Relaxed structures: I4/m Ti4O5(100) on P4mm PbTiO3(100)

3 cells of Ti4O5(100) on 5 of PbTiO3(100), with [001] along [001]; the film is strained by −0.2% and −1.5% in the plane and +1.6% along its normal. The learned potential PET-MAD placed the film on the substrate, for up to three pairs of terminations. DFT then relaxed up to 6 Å on each side of the interface, with the rest of the substrate held and the rest of the film rigid, and the same atoms of each slab alone.

The interface (135 O, 25 Pb and 73 Ti atoms), relaxed in r2SCAN+rVV10:
233
Lattice="0 4.1329 0 -19.4767 0 0 0 0 46.08" pbc="T T F"
O -17.531 2.581 7.134
O -13.636 2.581 7.134
O -9.741 2.581 7.134
O -5.845 2.581 7.134
O -1.95 2.581 7.134
Pb -19.467 3.959 7.146
Pb -15.572 3.959 7.146
Pb -11.676 3.959 7.146
Pb -7.781 3.959 7.146
Pb -3.886 3.959 7.146
O -17.535 0.439 8.995
O -13.64 0.439 8.995
O -9.745 0.439 8.995
O -5.849 0.439 8.995
O -1.954 0.439 8.995
Ti -17.525 2.214 8.982
Ti -13.63 2.214 8.982
Ti -9.735 2.214 8.982
Ti -5.839 2.214 8.982
Ti -1.944 2.214 8.982
O -15.584 2.579 9.014
O -11.688 2.579 9.014
O -7.793 2.579 9.014
O -3.898 2.579 9.014
O -0.002 2.579 9.014
O -17.533 2.558 10.986
O -13.637 2.558 10.986
O -9.742 2.558 10.986
O -5.847 2.558 10.986
O -1.951 2.558 10.986
Pb -19.469 4.118 11.01
Pb -15.573 4.118 11.01
Pb -11.678 4.118 11.01
Pb -7.783 4.118 11.01
Pb -3.888 4.118 11.01
O -17.529 0.443 12.92
O -13.634 0.443 12.92
O -9.738 0.443 12.92
O -5.843 0.443 12.92
O -1.948 0.443 12.92
Ti -17.529 2.231 12.92
Ti -13.634 2.231 12.92
Ti -9.738 2.231 12.92
Ti -5.843 2.231 12.92
Ti -1.948 2.231 12.92
O -15.581 2.542 12.92
O -11.686 2.542 12.92
O -7.791 2.542 12.92
O -3.895 2.542 12.92
O 0 2.542 12.92
Pb -15.581 0.016 14.868
Pb -11.686 0.016 14.868
Pb -7.791 0.016 14.868
Pb -3.895 0.016 14.868
Pb 0 0.016 14.868
O -17.529 2.542 14.868
O -13.634 2.542 14.868
O -9.738 2.542 14.868
O -5.843 2.542 14.868
O -1.948 2.542 14.868
O -17.529 0.443 16.815
O -13.634 0.443 16.815
O -9.738 0.443 16.815
O -5.843 0.443 16.815
O -1.948 0.443 16.815
Ti -17.529 2.231 16.815
Ti -13.634 2.231 16.815
Ti -9.738 2.231 16.815
Ti -5.843 2.231 16.815
Ti -1.948 2.231 16.815
O -15.581 2.542 16.815
O -11.686 2.542 16.815
O -7.791 2.542 16.815
O -3.895 2.542 16.815
O 0 2.542 16.815
Pb -15.581 0.016 18.763
Pb -11.686 0.016 18.763
Pb -7.791 0.016 18.763
Pb -3.895 0.016 18.763
Pb 0 0.016 18.763
O -17.529 2.542 18.763
O -13.634 2.542 18.763
O -9.738 2.542 18.763
O -5.843 2.542 18.763
O -1.948 2.542 18.763
O -3.89 2.485 20.508
Ti -13.62 2.263 20.624
O -5.891 0.438 20.656
O -1.947 0.436 20.711
Ti -9.733 2.214 20.75
Ti -17.557 2.28 20.737
Ti -5.744 2.259 20.679
Ti -1.976 2.268 20.667
O -9.819 0.353 20.785
O -17.409 0.479 20.758
O -19.459 2.508 20.77
O -7.823 2.519 20.846
O -13.657 0.476 20.863
O -15.5 2.607 20.859
O -11.725 2.554 20.873
Pb -7.537 0.186 22.445
Pb -15.647 0.182 22.58
Pb -0.221 0.271 22.637
O -5.562 2.548 22.599
O -2.278 2.49 22.585
Pb -3.689 0.311 22.674
O -17.402 2.559 22.749
O -9.858 2.048 22.838
Pb -11.341 4.053 22.753
O -13.981 2.643 23.676
O -0.288 2.602 24.132
O -7.548 2.686 24.197
Ti -2.016 2.076 24.506
Ti -17.934 2.464 24.54
Ti -5.629 2.63 24.513
O -5.644 0.543 24.568
Ti -9.072 1.895 24.607
O -18.083 0.562 24.698
O -3.692 2.698 25.125
Ti -14.364 2.647 25.355
O -10.233 3.009 25.36
O -16.247 2.725 25.464
O -14.39 0.645 25.939
O -8.139 0.818 25.974
O -1.424 0.86 25.963
O -6.107 2.644 26.449
Ti -6.125 0.556 26.506
O -18.821 2.671 26.473
O -12.675 2.681 26.461
Ti -18.946 0.583 26.559
Ti -12.544 0.571 26.791
O -4.192 0.753 27.081
Ti -4.156 2.865 27.137
O -10.659 0.833 27.197
Ti -10.696 2.924 27.233
O -17.11 0.746 27.279
Ti -17.016 2.866 27.348
Ti -2.309 0.683 27.65
Ti -8.786 0.71 27.738
Ti -15.231 0.625 27.857
O -2.163 2.785 27.907
O -15.052 2.706 27.95
O -8.704 2.806 27.96
Ti -6.605 2.94 28.362
Ti -0.081 2.903 28.389
O -6.843 0.84 28.534
O -0.332 0.806 28.506
Ti -13.076 2.941 28.501
O -13.244 0.851 28.635
O -4.767 2.826 29.107
O -17.743 2.804 29.201
O -11.231 2.817 29.205
O -9.295 0.69 29.747
O -2.773 0.701 29.692
O -15.781 0.662 29.787
Ti -2.931 2.747 29.919
Ti -15.87 2.711 29.968
Ti -9.389 2.736 29.969
O -7.326 2.907 30.357
O -0.868 2.898 30.362
O -13.838 2.918 30.455
Ti -0.892 0.847 30.596
Ti -13.852 0.86 30.627
Ti -7.4 0.854 30.602
Ti -5.333 2.803 31.038
Ti -18.374 2.797 31.073
Ti -11.857 2.801 31.086
O -18.389 0.743 31.271
O -11.882 0.752 31.291
O -5.412 0.753 31.265
Ti -16.337 0.94 31.732
Ti -9.829 0.941 31.73
Ti -3.354 0.938 31.702
O -16.442 2.988 31.939
O -9.95 2.988 31.939
O -3.458 2.988 31.939
O -14.482 0.825 32.488
O -7.99 0.825 32.488
O -1.498 0.825 32.488
O -19.02 2.8 33.035
O -12.528 2.8 33.035
O -6.035 2.8 33.035
Ti -19.12 0.709 33.291
Ti -12.628 0.709 33.291
Ti -6.135 0.709 33.291
O -17.059 0.885 33.715
O -10.567 0.885 33.715
O -4.075 0.885 33.715
Ti -17.128 2.971 33.914
Ti -10.635 2.971 33.914
Ti -4.143 2.971 33.914
Ti -15.033 0.803 34.399
Ti -8.541 0.803 34.399
Ti -2.049 0.803 34.399
O -15.13 2.884 34.578
O -8.637 2.884 34.578
O -2.145 2.884 34.578
Ti -13.078 3.022 35.031
Ti -6.586 3.022 35.031
Ti -0.094 3.022 35.031
O -13.148 0.938 35.297
O -6.655 0.938 35.297
O -0.163 0.938 35.297
O -17.687 2.971 35.808
O -11.195 2.971 35.808
O -4.703 2.971 35.808
O -15.617 0.872 36.526
O -9.125 0.872 36.526
O -2.633 0.872 36.526
Ti -15.845 2.937 36.61
Ti -9.353 2.937 36.61
Ti -2.861 2.937 36.61
O -13.718 2.987 37.087
O -7.226 2.987 37.087
O -0.734 2.987 37.087
Ti -13.639 0.926 37.383
Ti -7.147 0.926 37.383
Ti -0.655 0.926 37.383
Ti -18.179 2.972 37.651
Ti -11.687 2.972 37.651
Ti -5.194 2.972 37.651
O -18.25 0.906 38.002
O -11.758 0.906 38.002
O -5.265 0.906 38.002
Ti -16.271 0.937 38.415
Ti -9.779 0.937 38.415
Ti -3.287 0.937 38.415
O -16.448 2.99 38.656
O -9.956 2.99 38.656
O -3.463 2.99 38.656
O -14.492 0.925 38.954
O -8 0.925 38.954
O -1.507 0.925 38.954

The strained slab of I4/m Ti4O5(100) alone (60 O and 48 Ti atoms), relaxed in r2SCAN+rVV10:
108
Lattice="0 4.1329 0 -19.4767 0 0 0 0 25.92" pbc="T T F"
O -18.896 2.85 6.627
O -12.405 2.849 6.627
O -5.911 2.848 6.627
Ti -18.976 0.72 7.006
Ti -12.483 0.718 7.007
Ti -5.99 0.717 7.006
O -16.902 0.822 7.246
O -10.41 0.822 7.246
O -3.917 0.823 7.246
Ti -17.147 2.906 7.637
Ti -10.655 2.906 7.637
Ti -4.162 2.906 7.637
Ti -15.108 0.826 8.102
Ti -8.614 0.826 8.101
Ti -2.122 0.826 8.1
O -15.09 2.865 8.259
O -8.598 2.865 8.259
O -2.105 2.865 8.259
Ti -19.455 2.937 8.674
Ti -12.962 2.938 8.674
Ti -6.471 2.939 8.673
O -13.124 0.867 8.911
O -6.632 0.867 8.911
O -0.14 0.866 8.911
O -17.606 2.886 9.539
O -11.113 2.886 9.539
O -4.622 2.886 9.538
O -15.59 0.72 10.105
O -9.098 0.72 10.104
O -2.606 0.72 10.104
Ti -15.741 2.765 10.294
Ti -9.249 2.765 10.294
Ti -2.758 2.765 10.293
O -13.696 2.952 10.7
O -7.203 2.952 10.7
O -0.712 2.952 10.7
Ti -13.714 0.908 10.948
Ti -7.222 0.908 10.948
Ti -0.729 0.908 10.948
Ti -18.23 2.841 11.417
Ti -11.737 2.841 11.417
Ti -5.244 2.841 11.417
O -18.238 0.789 11.621
O -11.746 0.789 11.621
O -5.254 0.79 11.621
Ti -16.194 1.001 12.065
Ti -9.701 1.001 12.065
Ti -3.21 1.001 12.065
O -16.306 3.043 12.276
O -9.814 3.043 12.276
O -3.322 3.043 12.276
O -14.346 0.88 12.825
O -7.854 0.88 12.825
O -1.362 0.88 12.825
O -18.884 2.855 13.373
O -12.392 2.855 13.373
O -5.899 2.855 13.373
Ti -18.984 0.764 13.628
Ti -12.491 0.764 13.628
Ti -5.999 0.764 13.628
O -16.923 0.94 14.052
O -10.431 0.94 14.052
O -3.938 0.94 14.052
Ti -16.991 3.026 14.252
Ti -10.499 3.026 14.252
Ti -4.007 3.026 14.252
Ti -14.897 0.858 14.736
Ti -8.405 0.858 14.736
Ti -1.913 0.858 14.736
O -14.993 2.938 14.915
O -8.501 2.938 14.915
O -2.009 2.938 14.915
Ti -19.434 3.077 15.368
Ti -12.942 3.077 15.368
Ti -6.45 3.077 15.368
O -13.012 0.993 15.633
O -6.519 0.993 15.633
O -0.027 0.993 15.633
O -17.551 3.026 16.145
O -11.059 3.026 16.145
O -4.567 3.026 16.145
O -15.481 0.926 16.863
O -8.989 0.926 16.863
O -2.497 0.926 16.863
Ti -15.709 2.991 16.947
Ti -9.217 2.991 16.947
Ti -2.725 2.991 16.947
O -13.582 3.042 17.424
O -7.09 3.042 17.424
O -0.598 3.042 17.424
Ti -13.503 0.981 17.72
Ti -7.011 0.981 17.72
Ti -0.519 0.981 17.72
Ti -18.043 3.027 17.988
Ti -11.551 3.027 17.988
Ti -5.058 3.027 17.988
O -18.114 0.961 18.339
O -11.621 0.961 18.339
O -5.129 0.961 18.339
Ti -16.135 0.992 18.752
Ti -9.643 0.992 18.752
Ti -3.15 0.992 18.752
O -16.312 3.045 18.993
O -9.82 3.045 18.993
O -3.327 3.045 18.993
O -14.356 0.98 19.291
O -7.864 0.98 19.291
O -1.371 0.98 19.291

The interface (135 O, 25 Pb and 73 Ti atoms), relaxed in r2SCAN+rVV10:
233
Lattice="0 4.1329 0 -19.4767 0 0 0 0 44.8" pbc="T T F"
O -17.531 2.581 6.507
O -13.636 2.581 6.507
O -9.741 2.581 6.507
O -5.845 2.581 6.507
O -1.95 2.581 6.507
Pb -19.467 3.959 6.519
Pb -15.572 3.959 6.519
Pb -11.676 3.959 6.519
Pb -7.781 3.959 6.519
Pb -3.886 3.959 6.519
O -17.535 0.439 8.368
O -13.64 0.439 8.368
O -9.745 0.439 8.368
O -5.849 0.439 8.368
O -1.954 0.439 8.368
Ti -17.525 2.214 8.355
Ti -13.63 2.214 8.355
Ti -9.735 2.214 8.355
Ti -5.839 2.214 8.355
Ti -1.944 2.214 8.355
O -15.584 2.579 8.387
O -11.688 2.579 8.387
O -7.793 2.579 8.387
O -3.898 2.579 8.387
O -0.002 2.579 8.387
O -17.533 2.558 10.359
O -13.637 2.558 10.359
O -9.742 2.558 10.359
O -5.847 2.558 10.359
O -1.951 2.558 10.359
Pb -19.469 4.118 10.383
Pb -15.573 4.118 10.383
Pb -11.678 4.118 10.383
Pb -7.783 4.118 10.383
Pb -3.888 4.118 10.383
O -17.529 0.443 12.293
O -13.634 0.443 12.293
O -9.738 0.443 12.293
O -5.843 0.443 12.293
O -1.948 0.443 12.293
Ti -17.529 2.231 12.293
Ti -13.634 2.231 12.293
Ti -9.738 2.231 12.293
Ti -5.843 2.231 12.293
Ti -1.948 2.231 12.293
O -15.581 2.542 12.293
O -11.686 2.542 12.293
O -7.791 2.542 12.293
O -3.895 2.542 12.293
O 0 2.542 12.293
Pb -15.581 0.016 14.24
Pb -11.686 0.016 14.24
Pb -7.791 0.016 14.24
Pb -3.895 0.016 14.24
Pb 0 0.016 14.24
O -17.529 2.542 14.24
O -13.634 2.542 14.24
O -9.738 2.542 14.24
O -5.843 2.542 14.24
O -1.948 2.542 14.24
O -17.529 0.443 16.188
O -13.634 0.443 16.188
O -9.738 0.443 16.188
O -5.843 0.443 16.188
O -1.948 0.443 16.188
Ti -17.529 2.231 16.188
Ti -13.634 2.231 16.188
Ti -9.738 2.231 16.188
Ti -5.843 2.231 16.188
Ti -1.948 2.231 16.188
O -15.581 2.542 16.188
O -11.686 2.542 16.188
O -7.791 2.542 16.188
O -3.895 2.542 16.188
O 0 2.542 16.188
Pb -15.581 0.016 18.136
Pb -11.686 0.016 18.136
Pb -7.791 0.016 18.136
Pb -3.895 0.016 18.136
Pb 0 0.016 18.136
O -17.529 2.542 18.136
O -13.634 2.542 18.136
O -9.738 2.542 18.136
O -5.843 2.542 18.136
O -1.948 2.542 18.136
Ti -9.733 2.258 20.044
O -19.461 2.546 20.035
O -9.706 0.437 20.12
O -5.894 0.407 20.1
O -1.953 0.401 20.079
O -13.641 0.552 20.144
Ti -5.845 2.222 20.07
Ti -1.913 2.217 20.067
Ti -17.576 2.263 20.103
Ti -13.609 2.334 20.099
O -7.806 2.545 20.088
O -3.912 2.488 20.139
O -11.676 2.595 20.091
O -17.555 0.441 20.151
O -15.597 2.609 20.23
Pb -7.696 0.102 21.893
Pb -3.828 0.112 21.858
Pb -15.664 0.283 21.883
Pb -11.462 0.189 21.983
O -1.785 2.411 21.978
O -9.807 2.47 22.015
Pb -19.472 0.061 22.066
O -6.019 2.362 22.099
O -13.5 2.806 22.141
O -17.735 2.365 22.183
O -3.952 2.627 23.607
O -9.509 0.281 23.789
O -2.219 0.266 23.821
Ti -2.087 2.23 23.886
Ti -9.406 2.334 23.899
O -15.505 3.275 23.926
Ti -5.71 2.123 24.004
Ti -13.613 2.942 23.982
Ti -17.893 2.178 24.135
O -17.877 0.129 24.182
O -7.593 2.253 24.315
O -13.739 1.245 24.448
O -5.302 0.384 24.453
O -0.264 2.208 24.543
O -11.809 3.385 24.466
Ti -3.474 3.929 25.26
Ti -16.457 3.822 25.455
Ti -10.36 3.97 25.505
O -16.454 1.722 25.762
O -9.975 1.908 25.797
O -3.18 1.864 25.787
O -14.505 3.638 26.323
O -8.295 3.981 26.309
Ti -14.324 1.537 26.419
Ti -7.894 1.944 26.386
Ti -1.202 1.953 26.437
O -1.618 3.96 26.417
O -6.002 1.942 26.831
O -12.538 1.734 26.987
O -18.894 1.786 27.056
O -17.001 3.787 27.527
O -4.063 3.956 27.494
Ti -4.249 1.887 27.556
O -10.615 3.916 27.623
Ti -17.178 1.693 27.721
Ti -10.805 1.864 27.695
O -15.221 1.775 28.306
O -8.789 1.845 28.258
O -2.267 1.878 28.287
Ti -15.05 3.847 28.297
Ti -8.576 3.905 28.272
Ti -2.139 3.943 28.348
Ti -6.778 1.909 28.729
Ti -0.286 1.839 28.846
Ti -13.243 1.718 28.86
O -6.687 3.966 29.03
O -13.163 3.808 29.091
O -0.195 3.913 29.073
Ti -4.682 3.898 29.536
O -4.834 1.841 29.587
Ti -11.151 3.846 29.614
Ti -17.624 3.91 29.563
O -17.82 1.836 29.691
O -11.307 1.778 29.701
O -15.802 3.876 30.245
O -9.308 3.894 30.236
O -2.841 3.916 30.26
O -13.868 1.844 30.836
O -7.335 1.887 30.793
O -0.885 1.891 30.834
Ti -14.006 3.92 31.075
Ti -7.51 3.969 31.064
Ti -1.005 3.966 31.065
O -18.4 3.824 31.498
O -11.908 3.824 31.498
O -5.416 3.824 31.498
Ti -18.487 1.753 31.716
Ti -11.995 1.753 31.716
Ti -5.503 1.753 31.716
Ti -16.412 3.936 32.173
Ti -9.92 3.936 32.173
Ti -3.428 3.936 32.173
O -16.495 1.862 32.392
O -10.003 1.862 32.392
O -3.511 1.862 32.392
Ti -14.431 1.698 32.817
Ti -7.938 1.698 32.817
Ti -1.446 1.698 32.817
O -14.537 3.787 33.071
O -8.045 3.787 33.071
O -1.553 3.787 33.071
O -19.071 1.783 33.641
O -12.579 1.783 33.641
O -6.087 1.783 33.641
Ti -17.234 1.824 34.343
Ti -10.742 1.824 34.343
Ti -4.25 1.824 34.343
O -17.06 3.868 34.267
O -10.567 3.868 34.267
O -4.075 3.868 34.267
O -15.168 1.728 34.834
O -8.676 1.728 34.834
O -2.184 1.728 34.834
Ti -15.114 3.779 35.088
Ti -8.622 3.779 35.088
Ti -2.13 3.779 35.088
O -13.15 3.902 35.574
O -6.658 3.902 35.574
O -0.166 3.902 35.574
Ti -13.226 1.833 35.656
Ti -6.734 1.833 35.656
Ti -0.242 1.833 35.656
O -17.66 1.667 36.279
O -11.168 1.667 36.279
O -4.676 1.667 36.279
Ti -17.713 3.719 36.293
Ti -11.221 3.719 36.293
Ti -4.729 3.719 36.293
O -15.918 3.759 36.937
O -9.426 3.759 36.937
O -2.934 3.759 36.937
Ti -14.084 3.765 37.411
Ti -7.592 3.765 37.411
Ti -1.1 3.765 37.411
O -14.014 1.712 37.696
O -7.521 1.712 37.696
O -1.029 1.712 37.696
Ti -18.59 1.759 37.975
Ti -12.098 1.759 37.975
Ti -5.605 1.759 37.975
O -18.584 3.81 38.225
O -12.092 3.81 38.225
O -5.6 3.81 38.225

The strained slab of I4/m Ti4O5(100) alone (60 O and 48 Ti atoms), relaxed in r2SCAN+rVV10:
108
Lattice="0 4.1329 0 -19.4767 0 0 0 0 25.6" pbc="T T F"
O -16.077 1.747 6.577
O -9.584 1.747 6.577
O -3.092 1.747 6.577
Ti -16.084 3.784 6.786
Ti -9.591 3.784 6.786
Ti -3.099 3.784 6.786
O -14.167 3.813 6.972
O -7.674 3.813 6.972
O -1.182 3.813 6.972
Ti -14.049 1.741 7.341
Ti -7.556 1.74 7.341
Ti -1.064 1.74 7.341
O -18.728 1.776 7.793
O -12.235 1.776 7.793
O -5.743 1.776 7.793
Ti -16.985 1.806 8.528
Ti -10.492 1.806 8.528
Ti -4 1.806 8.528
O -16.994 3.863 8.492
O -10.501 3.863 8.492
O -4.009 3.862 8.492
Ti -14.938 3.781 9.037
Ti -8.446 3.782 9.037
Ti -1.954 3.782 9.037
O -15.034 1.715 9.168
O -8.542 1.716 9.169
O -2.049 1.716 9.169
Ti -13.046 1.733 9.64
Ti -6.554 1.733 9.64
Ti -0.061 1.733 9.64
O -12.994 3.801 9.927
O -6.502 3.801 9.927
O -0.01 3.801 9.928
Ti -17.43 3.719 10.422
Ti -10.937 3.719 10.422
Ti -4.445 3.72 10.422
O -17.623 1.676 10.53
O -11.131 1.677 10.529
O -4.639 1.677 10.53
O -15.606 3.784 11.078
O -9.114 3.784 11.078
O -2.622 3.784 11.078
O -13.648 1.761 11.682
O -7.156 1.761 11.682
O -0.663 1.761 11.682
Ti -13.804 3.841 11.928
Ti -7.312 3.841 11.928
Ti -0.82 3.841 11.928
O -18.189 3.711 12.357
O -11.697 3.711 12.357
O -5.204 3.711 12.357
Ti -18.276 1.64 12.575
Ti -11.783 1.64 12.575
Ti -5.291 1.64 12.575
Ti -16.201 3.822 13.033
Ti -9.709 3.822 13.033
Ti -3.216 3.822 13.033
O -16.284 1.749 13.251
O -9.791 1.749 13.251
O -3.299 1.749 13.251
Ti -14.219 1.584 13.676
Ti -7.727 1.584 13.676
Ti -1.235 1.584 13.676
O -14.326 3.674 13.93
O -7.834 3.674 13.93
O -1.341 3.674 13.93
O -18.86 1.67 14.5
O -12.368 1.67 14.5
O -5.875 1.67 14.5
O -16.848 3.755 15.127
O -10.356 3.755 15.127
O -3.864 3.755 15.127
Ti -17.023 1.71 15.202
Ti -10.53 1.71 15.202
Ti -4.038 1.71 15.202
O -14.957 1.615 15.693
O -8.465 1.615 15.693
O -1.972 1.615 15.693
Ti -14.903 3.665 15.947
Ti -8.411 3.665 15.947
Ti -1.918 3.665 15.947
O -19.431 3.789 16.433
O -12.938 3.789 16.433
O -6.446 3.789 16.433
Ti -13.015 1.72 16.515
Ti -6.522 1.72 16.515
Ti -0.03 1.72 16.515
O -17.448 1.554 17.138
O -10.956 1.554 17.138
O -4.464 1.554 17.138
Ti -17.502 3.606 17.152
Ti -11.01 3.606 17.152
Ti -4.517 3.606 17.152
O -15.707 3.645 17.796
O -9.215 3.645 17.796
O -2.722 3.645 17.796
Ti -13.873 3.652 18.27
Ti -7.38 3.652 18.27
Ti -0.888 3.652 18.27
O -13.802 1.598 18.555
O -7.31 1.598 18.555
O -0.818 1.598 18.555
Ti -18.378 1.646 18.834
Ti -11.886 1.646 18.834
Ti -5.394 1.646 18.834
O -18.373 3.697 19.084
O -11.881 3.697 19.084
O -5.388 3.697 19.084

The interface (135 O, 25 Pb and 73 Ti atoms), relaxed in r2SCAN+rVV10:
233
Lattice="0 4.1329 0 -19.4767 0 0 0 0 44.8" pbc="T T F"
O -17.531 2.581 6.516
O -13.636 2.581 6.516
O -9.741 2.581 6.516
O -5.845 2.581 6.516
O -1.95 2.581 6.516
Pb -19.467 3.959 6.528
Pb -15.572 3.959 6.528
Pb -11.676 3.959 6.528
Pb -7.781 3.959 6.528
Pb -3.886 3.959 6.528
O -17.535 0.439 8.377
O -13.64 0.439 8.377
O -9.745 0.439 8.377
O -5.849 0.439 8.377
O -1.954 0.439 8.377
Ti -17.525 2.214 8.364
Ti -13.63 2.214 8.364
Ti -9.735 2.214 8.364
Ti -5.839 2.214 8.364
Ti -1.944 2.214 8.364
O -15.584 2.579 8.396
O -11.688 2.579 8.396
O -7.793 2.579 8.396
O -3.898 2.579 8.396
O -0.002 2.579 8.396
O -17.533 2.558 10.368
O -13.637 2.558 10.368
O -9.742 2.558 10.368
O -5.847 2.558 10.368
O -1.951 2.558 10.368
Pb -19.469 4.118 10.392
Pb -15.573 4.118 10.392
Pb -11.678 4.118 10.392
Pb -7.783 4.118 10.392
Pb -3.888 4.118 10.392
O -17.529 0.443 12.302
O -13.634 0.443 12.302
O -9.738 0.443 12.302
O -5.843 0.443 12.302
O -1.948 0.443 12.302
Ti -17.529 2.231 12.302
Ti -13.634 2.231 12.302
Ti -9.738 2.231 12.302
Ti -5.843 2.231 12.302
Ti -1.948 2.231 12.302
O -15.581 2.542 12.302
O -11.686 2.542 12.302
O -7.791 2.542 12.302
O -3.895 2.542 12.302
O 0 2.542 12.302
Pb -15.581 0.016 14.25
Pb -11.686 0.016 14.25
Pb -7.791 0.016 14.25
Pb -3.895 0.016 14.25
Pb 0 0.016 14.25
O -17.529 2.542 14.25
O -13.634 2.542 14.25
O -9.738 2.542 14.25
O -5.843 2.542 14.25
O -1.948 2.542 14.25
O -17.529 0.443 16.198
O -13.634 0.443 16.198
O -9.738 0.443 16.198
O -5.843 0.443 16.198
O -1.948 0.443 16.198
Ti -17.529 2.231 16.198
Ti -13.634 2.231 16.198
Ti -9.738 2.231 16.198
Ti -5.843 2.231 16.198
Ti -1.948 2.231 16.198
O -15.581 2.542 16.198
O -11.686 2.542 16.198
O -7.791 2.542 16.198
O -3.895 2.542 16.198
O 0 2.542 16.198
Pb -15.581 0.016 18.145
Pb -11.686 0.016 18.145
Pb -7.791 0.016 18.145
Pb -3.895 0.016 18.145
Pb 0 0.016 18.145
O -17.529 2.542 18.145
O -13.634 2.542 18.145
O -9.738 2.542 18.145
O -5.843 2.542 18.145
O -1.948 2.542 18.145
O -13.696 0.455 20.046
O -1.929 0.359 20.1
O -9.727 0.522 20.089
Ti -17.533 2.23 20.065
Ti -13.675 2.239 20.067
Ti -1.921 2.177 20.081
Ti -9.69 2.312 20.071
Ti -5.875 2.279 20.105
O -19.466 2.527 20.052
O -15.637 2.545 20.062
O -11.71 2.562 20.143
O -7.742 2.575 20.075
O -17.565 0.429 20.17
O -5.785 0.496 20.218
O -3.874 2.471 20.175
Pb -11.63 0.312 21.839
Pb -3.796 0.019 21.925
Pb -0.027 0.005 21.97
Pb -15.726 0.077 22.046
O -9.594 2.739 21.958
O -1.711 2.249 22.056
O -13.911 2.387 22.054
O -17.584 2.522 22.096
Pb -7.835 0.205 22.335
O -5.94 2.768 22.388
O -11.823 2.754 23.459
O -9.992 0.687 23.641
O -3.828 1.833 23.647
O -17.391 0.451 23.81
Ti -10.025 2.431 23.803
Ti -13.55 2.383 23.86
Ti -1.885 2.007 23.993
Ti -17.65 2.153 24.001
O -1.958 3.94 24.088
Ti -5.395 2.468 24.197
O -15.436 2.736 24.206
O -8.226 2.985 24.367
O -13.342 0.695 24.509
O -0.018 1.89 24.47
O -6.228 1.04 24.89
O -4.394 3.368 25.621
O -10.57 2.982 25.669
O -17.353 2.861 25.78
O -2.38 1.599 25.97
Ti -2.437 3.671 26.02
Ti -15.465 3.01 26.083
Ti -8.706 3.214 26.124
O -15.373 0.866 26.263
O -8.75 1.051 26.268
O -13.443 2.848 26.32
Ti -13.374 0.774 26.517
Ti -0.453 1.383 26.704
O -0.531 3.465 26.652
Ti -6.819 0.992 26.751
O -6.904 3.098 26.798
Ti -11.612 3.106 27.203
Ti -18.232 3.119 27.388
Ti -5.069 3.345 27.41
O -11.494 1.015 27.493
O -17.975 1.038 27.584
O -4.92 1.239 27.557
Ti -2.889 1.238 27.913
O -16.108 3.073 28.098
O -9.583 3.154 28.103
O -3.107 3.328 28.105
Ti -15.936 1.004 28.213
Ti -9.408 1.079 28.202
O -14.039 1.002 28.611
O -7.521 1.084 28.717
O -1.081 1.28 28.669
O -18.578 3.123 29.349
O -12.086 3.092 29.257
O -5.656 3.147 29.321
Ti -18.773 1.041 29.512
Ti -12.293 1.002 29.48
Ti -5.695 1.064 29.538
O -3.657 1.23 29.925
O -16.779 1.124 30.1
O -10.308 1.12 30.074
Ti -10.168 3.193 30.149
Ti -16.639 3.199 30.168
Ti -3.754 3.317 30.176
Ti -14.737 1.078 30.562
Ti -8.296 1.11 30.58
Ti -1.707 1.092 30.608
O -14.713 3.148 30.837
O -8.227 3.175 30.837
O -1.776 3.168 30.854
Ti -19.206 3.341 31.251
Ti -12.714 3.341 31.251
Ti -6.222 3.341 31.251
O -19.313 1.251 31.505
O -12.821 1.251 31.505
O -6.329 1.251 31.505
O -17.353 3.221 32.054
O -10.861 3.221 32.054
O -4.368 3.221 32.054
O -15.398 1.063 32.602
O -8.906 1.063 32.602
O -2.414 1.063 32.602
Ti -15.498 3.105 32.858
Ti -9.006 3.105 32.858
Ti -2.514 3.105 32.858
O -13.422 3.299 33.291
O -6.93 3.299 33.291
O -0.438 3.299 33.291
Ti -13.513 1.247 33.497
Ti -7.02 1.247 33.497
Ti -0.528 1.247 33.497
Ti -17.917 3.202 33.963
Ti -11.425 3.202 33.963
Ti -4.933 3.202 33.963
O -17.994 1.148 34.153
O -11.502 1.148 34.153
O -5.01 1.148 34.153
Ti -15.934 1.31 34.62
Ti -9.442 1.31 34.62
Ti -2.95 1.31 34.62
O -16.03 3.36 34.821
O -9.538 3.36 34.821
O -3.045 3.36 34.821
O -14.036 1.246 35.401
O -7.544 1.246 35.401
O -1.052 1.246 35.401
O -18.551 3.215 35.978
O -12.059 3.215 35.978
O -5.567 3.215 35.978
Ti -18.621 1.144 36.222
Ti -12.129 1.144 36.222
Ti -5.636 1.144 36.222
O -16.569 1.283 36.722
O -10.077 1.283 36.722
O -3.584 1.283 36.722
Ti -16.582 3.356 36.783
Ti -10.09 3.356 36.783
Ti -3.598 3.356 36.783
Ti -14.558 1.239 37.234
Ti -8.066 1.239 37.234
Ti -1.574 1.239 37.234
O -14.747 3.326 37.59
O -8.255 3.326 37.59
O -1.763 3.326 37.59
Ti -19.211 3.431 37.881
Ti -12.719 3.431 37.881
Ti -6.227 3.431 37.881
O -19.317 1.326 38.245
O -12.825 1.326 38.245
O -6.333 1.326 38.245
